Relaxed structures: Im-3m Li(100) on P4132 Nb3Al2C(100)

4 cells of Li(100) on 1 of Nb3Al2C(100), with [010] along [010]; the film is strained by +1.9% and +1.9% in the plane and −2.8% along its normal. The learned potential PET-MAD placed the film on the substrate, for up to three pairs of terminations. DFT then relaxed up to 6 Å on each side of the interface, with the rest of the substrate held and the rest of the film rigid, and the same atoms of each slab alone.

The interface (14 Al, 7 C, 28 Li and 21 Nb atoms), relaxed in r2SCAN+rVV10:
70
Lattice="7.0812 0 0 0 7.0812 0 0 0 35.84" pbc="T T F"
Al 2.221 2.092 6.677
Nb 6.844 0.921 6.901
Nb 0.283 4.331 7.429
Al 4.853 5.972 7.486
C 6.179 2.674 7.869
Nb 2.056 6.737 8.115
Al 3.04 4.046 8.253
Nb 4.442 1.515 8.515
Nb 0.87 2.096 9.208
Al 6.597 6.569 9.307
C 2.661 0.898 9.728
Nb 5.643 3.858 9.7
Al 1.28 4.802 10.096
Nb 3.861 6.193 10.28
Nb 3.236 2.653 10.921
Al 5.806 1.268 11.092
Nb 1.458 0.301 11.494
C 4.431 4.428 11.478
Al 0.497 3.045 11.887
Nb 6.196 5.627 12.054
Nb 2.655 4.994 12.687
Al 4.039 0.498 12.868
Nb 4.997 3.236 13.263
C 0.885 6.186 13.259
Al 2.268 2.266 13.647
Nb 6.767 0.885 13.822
Nb 0.31 4.421 14.447
Al 4.801 5.803 14.65
C 6.186 2.637 15.028
Nb 2.081 6.772 15.053
Al 3.036 4.036 15.416
Nb 4.417 1.438 15.588
Nb 0.875 2.093 16.246
Al 6.596 6.571 16.361
Nb 5.589 3.83 16.75
C 2.701 0.913 16.808
Al 1.261 4.758 17.184
Nb 3.853 6.14 17.478
Nb 3.323 2.637 17.971
Al 5.837 1.22 18.154
Nb 1.467 0.243 18.33
C 4.437 4.456 18.595
Li 6.231 5.602 18.974
Li 0.63 2.956 19.096
Li 2.456 4.92 19.56
Li 5.282 3.071 19.879
Li 3.884 0.664 20.163
Li 4.4 5.132 20.697
Li 6.918 0.845 20.872
Li 0.319 4.78 21.458
Li 2.379 2.644 21.756
Li 2.219 6.629 22.329
Li 5.457 2.871 22.655
Li 5.446 6.571 22.839
Li 0.232 1.2 24.398
Li 3.773 1.2 24.398
Li 0.232 4.741 24.398
Li 3.773 4.741 24.398
Li 2.002 2.974 26.039
Li 5.543 2.974 26.039
Li 2.002 6.515 26.039
Li 5.543 6.515 26.039
Li 0.234 1.212 27.654
Li 3.775 1.212 27.654
Li 0.234 4.752 27.654
Li 3.775 4.752 27.654
Li 2.004 2.984 29.449
Li 5.545 2.984 29.449
Li 2.004 6.525 29.449
Li 5.545 6.525 29.449

The slab of P4132 Nb3Al2C(100) alone (14 Al, 7 C and 21 Nb atoms), relaxed in r2SCAN+rVV10:
42
Lattice="7.0812 0 0 0 7.0812 0 0 0 25.6" pbc="T T F"
Al 2.221 2.092 6.997
Nb 6.844 0.921 7.221
Nb 0.283 4.331 7.749
Al 4.853 5.972 7.805
C 6.179 2.674 8.188
Nb 2.056 6.737 8.434
Al 3.04 4.046 8.572
Nb 4.442 1.515 8.834
Nb 0.87 2.096 9.527
Al 6.597 6.569 9.626
C 2.661 0.898 10.047
Nb 5.643 3.858 10.02
Al 1.28 4.802 10.415
Nb 3.861 6.193 10.599
Nb 3.236 2.653 11.241
Al 5.806 1.268 11.411
Nb 1.458 0.301 11.813
C 4.431 4.428 11.797
Al 0.497 3.045 12.206
Nb 6.196 5.627 12.373
Nb 2.655 4.994 13.006
Al 4.039 0.498 13.188
Nb 4.99 3.244 13.581
C 0.877 6.188 13.575
Al 2.262 2.259 13.978
Nb 6.753 0.885 14.137
Nb 0.322 4.425 14.763
Al 4.794 5.81 14.986
C 6.197 2.619 15.318
Nb 2.079 6.751 15.361
Al 3.012 4.034 15.745
Nb 4.383 1.471 15.965
Nb 0.868 2.092 16.578
Al 6.58 6.564 16.703
Nb 5.604 3.84 17
C 2.665 0.856 17.164
Al 1.274 4.723 17.554
Nb 3.868 6.129 17.845
Nb 3.267 2.589 18.357
Al 5.841 1.324 18.47
Nb 1.399 0.167 18.599
C 4.309 4.298 18.596

The strained slab of Im-3m Li(100) alone (28 Li atoms), relaxed in r2SCAN+rVV10:
28
Lattice="7.0812 0 0 0 7.0812 0 0 0 24" pbc="T T F"
Li 2.072 2.898 6.428
Li 5.613 2.898 6.428
Li 2.072 6.438 6.428
Li 5.613 6.438 6.428
Li 0.302 1.126 8.319
Li 3.842 1.126 8.319
Li 0.302 4.666 8.319
Li 3.842 4.666 8.319
Li 2.072 2.894 10.098
Li 5.613 2.894 10.098
Li 2.072 6.435 10.098
Li 5.613 6.435 10.098
Li 0.302 1.122 12.002
Li 3.842 1.122 12.002
Li 0.302 4.662 12.002
Li 3.842 4.662 12.002
Li 2.072 2.896 13.643
Li 5.613 2.896 13.643
Li 2.072 6.436 13.643
Li 5.613 6.436 13.643
Li 0.304 1.133 15.257
Li 3.844 1.133 15.257
Li 0.304 4.674 15.257
Li 3.844 4.674 15.257
Li 2.074 2.906 17.052
Li 5.614 2.906 17.052
Li 2.074 6.446 17.052
Li 5.614 6.446 17.052

The interface (14 Al, 7 C, 28 Li and 21 Nb atoms), relaxed in r2SCAN+rVV10:
70
Lattice="7.0812 0 0 0 7.0812 0 0 0 35.84" pbc="T T F"
Nb 3.408 2.703 6.623
Al 5.87 1.227 6.718
C 4.397 4.335 7.119
Nb 1.447 0.398 7.301
Al 0.618 3.098 7.372
Nb 6.031 5.552 7.621
Nb 2.674 5.018 8.261
Al 4.022 0.495 8.426
C 0.828 6.151 8.757
Nb 5.003 3.198 8.909
Al 2.272 2.285 9.237
Nb 6.771 0.871 9.428
Nb 0.309 4.458 10.013
Al 4.804 5.825 10.203
C 6.231 2.649 10.615
Nb 2.072 6.78 10.588
Al 3.035 4.059 10.986
Nb 4.43 1.459 11.201
Nb 0.885 2.087 11.804
Al 6.583 6.583 11.986
C 2.655 0.885 12.373
Nb 5.627 3.857 12.373
Al 1.272 4.813 12.759
Nb 3.865 6.201 12.919
Nb 3.241 2.668 13.566
Al 5.827 1.276 13.761
C 4.442 4.454 14.136
Nb 1.47 0.302 14.161
Al 0.518 3.033 14.539
Nb 6.225 5.628 14.729
Nb 2.657 4.994 15.328
Al 4.053 0.512 15.511
Nb 4.96 3.232 15.89
C 0.853 6.168 15.968
Al 2.261 2.272 16.335
Nb 6.788 0.924 16.495
Nb 0.253 4.318 17.074
Al 4.877 5.886 17.308
Nb 2.162 6.774 17.501
C 6.095 2.637 17.748
Al 3.012 4.081 18.065
Nb 4.392 1.536 18.169
Li 0.812 2.13 18.843
Li 6.67 6.738 19.184
Li 5.611 3.855 19.381
Li 4.002 6.018 19.888
Li 1.266 4.862 20.026
Li 3.193 3.107 20.575
Li 1.902 0.53 20.901
Li 5.196 1.007 21.325
Li 0.159 2.736 22.245
Li 6.757 5.762 22.4
Li 3.302 5.567 22.677
Li 3.259 2.215 23.07
Li 1.558 0.443 24.55
Li 5.098 0.443 24.55
Li 1.558 3.984 24.55
Li 5.098 3.984 24.55
Li 3.328 2.217 26.191
Li 6.869 2.217 26.191
Li 3.328 5.758 26.191
Li 6.869 5.758 26.191
Li 1.56 0.455 27.805
Li 5.1 0.455 27.805
Li 1.56 3.995 27.805
Li 5.1 3.995 27.805
Li 3.33 2.227 29.6
Li 6.87 2.227 29.6
Li 3.33 5.768 29.6
Li 6.87 5.768 29.6

The slab of P4132 Nb3Al2C(100) alone (14 Al, 7 C and 21 Nb atoms), relaxed in r2SCAN+rVV10:
42
Lattice="7.0812 0 0 0 7.0812 0 0 0 25.6" pbc="T T F"
Al 5.87 1.227 7.149
Nb 3.408 2.703 7.053
C 4.397 4.335 7.549
Nb 1.447 0.398 7.731
Al 0.618 3.098 7.802
Nb 6.031 5.552 8.051
Nb 2.674 5.018 8.691
Al 4.022 0.495 8.856
C 0.828 6.151 9.188
Nb 5.003 3.198 9.34
Al 2.272 2.285 9.668
Nb 6.771 0.871 9.859
Nb 0.309 4.458 10.443
Al 4.804 5.825 10.634
C 6.231 2.649 11.045
Nb 2.072 6.78 11.018
Al 3.035 4.059 11.417
Nb 4.43 1.459 11.632
Nb 0.885 2.087 12.234
Al 6.583 6.583 12.416
C 2.655 0.885 12.803
Nb 5.627 3.857 12.803
Al 1.272 4.813 13.19
Nb 3.874 6.211 13.338
Nb 3.245 2.66 13.994
Al 5.838 1.266 14.204
Nb 1.474 0.301 14.601
C 4.428 4.479 14.56
Al 0.531 3.029 14.974
Nb 6.249 5.61 15.183
Nb 2.654 4.998 15.752
Al 4.064 0.518 15.947
Nb 4.963 3.239 16.284
C 0.829 6.141 16.432
Al 2.281 2.283 16.766
Nb 6.815 0.936 16.969
Nb 0.279 4.208 17.539
Al 4.915 5.953 17.817
Nb 2.171 6.763 17.852
C 6.056 2.658 18.099
Al 3.03 4.138 18.489
Nb 4.437 1.627 18.572

The interface (14 Al, 7 C, 28 Li and 21 Nb atoms), relaxed in r2SCAN+rVV10:
70
Lattice="7.0812 0 0 0 7.0812 0 0 0 35.84" pbc="T T F"
Nb 1.59 0.369 6.685
C 4.529 4.5 6.661
Al 0.4 2.97 6.824
Nb 6.254 5.526 6.936
Nb 2.702 4.99 7.468
Al 4.124 0.533 7.73
C 0.901 6.184 8.131
Nb 4.987 3.253 8.297
Al 2.28 2.288 8.592
Nb 6.762 0.88 8.729
Nb 0.309 4.469 9.342
Al 4.802 5.838 9.545
Nb 2.099 6.764 9.935
C 6.232 2.65 9.969
Al 3.041 4.067 10.325
Nb 4.426 1.45 10.535
Nb 0.891 2.083 11.151
Al 6.585 6.584 11.323
C 2.655 0.885 11.71
Nb 5.627 3.857 11.71
Al 1.272 4.813 12.096
Nb 3.857 6.196 12.278
Nb 3.223 2.658 12.926
Al 5.81 1.274 13.085
Nb 1.461 0.298 13.471
C 4.426 4.421 13.486
Al 0.501 3.035 13.875
Nb 6.205 5.613 14.043
Nb 2.64 4.986 14.7
Al 4.033 0.505 14.851
Nb 4.978 3.22 15.292
C 0.866 6.196 15.266
Al 2.264 2.268 15.679
Nb 6.758 0.891 15.77
Nb 0.291 4.377 16.447
Al 4.791 5.83 16.617
Nb 2.112 6.806 16.919
C 6.146 2.642 17.086
Nb 4.443 1.454 17.508
Al 2.942 4.012 17.477
Nb 0.812 2.014 18.09
Al 6.677 6.602 18.358
Li 5.556 3.894 18.633
Li 1.242 4.731 19.316
Li 4.04 6.168 19.278
Li 3.248 2.597 19.966
Li 1.763 0.244 20.175
Li 5.941 1.308 20.386
Li 6.224 5.243 21.095
Li 2.777 4.931 21.68
Li 0.839 2.867 22.106
Li 4.247 0.101 22.53
Li 4.708 3.141 22.611
Li 0.739 6.934 22.796
Li 2.601 1.581 24.538
Li 6.141 1.581 24.538
Li 2.601 5.121 24.538
Li 6.141 5.121 24.538
Li 0.831 3.355 26.178
Li 4.371 3.355 26.178
Li 0.831 6.895 26.178
Li 4.371 6.895 26.178
Li 2.603 1.592 27.792
Li 6.143 1.592 27.792
Li 2.603 5.133 27.792
Li 6.143 5.133 27.792
Li 0.832 3.365 29.588
Li 4.373 3.365 29.588
Li 0.832 6.905 29.588
Li 4.373 6.905 29.588

The slab of P4132 Nb3Al2C(100) alone (14 Al, 7 C and 21 Nb atoms), relaxed in r2SCAN+rVV10:
42
Lattice="7.0812 0 0 0 7.0812 0 0 0 25.6" pbc="T T F"
Nb 1.59 0.369 7.007
C 4.529 4.5 6.983
Al 0.4 2.97 7.146
Nb 6.254 5.526 7.257
Nb 2.702 4.99 7.79
Al 4.124 0.533 8.051
C 0.901 6.184 8.452
Nb 4.987 3.253 8.619
Al 2.28 2.288 8.914
Nb 6.762 0.88 9.051
Nb 0.309 4.469 9.664
Al 4.802 5.838 9.866
C 6.232 2.65 10.291
Nb 2.099 6.764 10.257
Al 3.041 4.067 10.647
Nb 4.426 1.45 10.857
Nb 0.891 2.083 11.473
Al 6.585 6.584 11.644
C 2.655 0.885 12.031
Nb 5.627 3.857 12.031
Al 1.272 4.813 12.418
Nb 3.857 6.196 12.6
Nb 3.227 2.652 13.246
Al 5.805 1.276 13.401
Nb 1.467 0.298 13.798
C 4.419 4.428 13.821
Al 0.504 3.04 14.197
Nb 6.203 5.607 14.375
Nb 2.63 4.966 15.033
Al 4.044 0.481 15.195
Nb 4.988 3.208 15.608
C 0.855 6.197 15.599
Al 2.279 2.255 15.98
Nb 6.756 0.902 16.055
Nb 0.271 4.357 16.785
Al 4.798 5.791 17.036
Nb 2.107 6.797 17.193
C 6.16 2.645 17.437
Al 2.894 3.962 17.799
Nb 4.504 1.46 17.877
Nb 0.851 1.953 18.381
Al 6.737 6.646 18.641
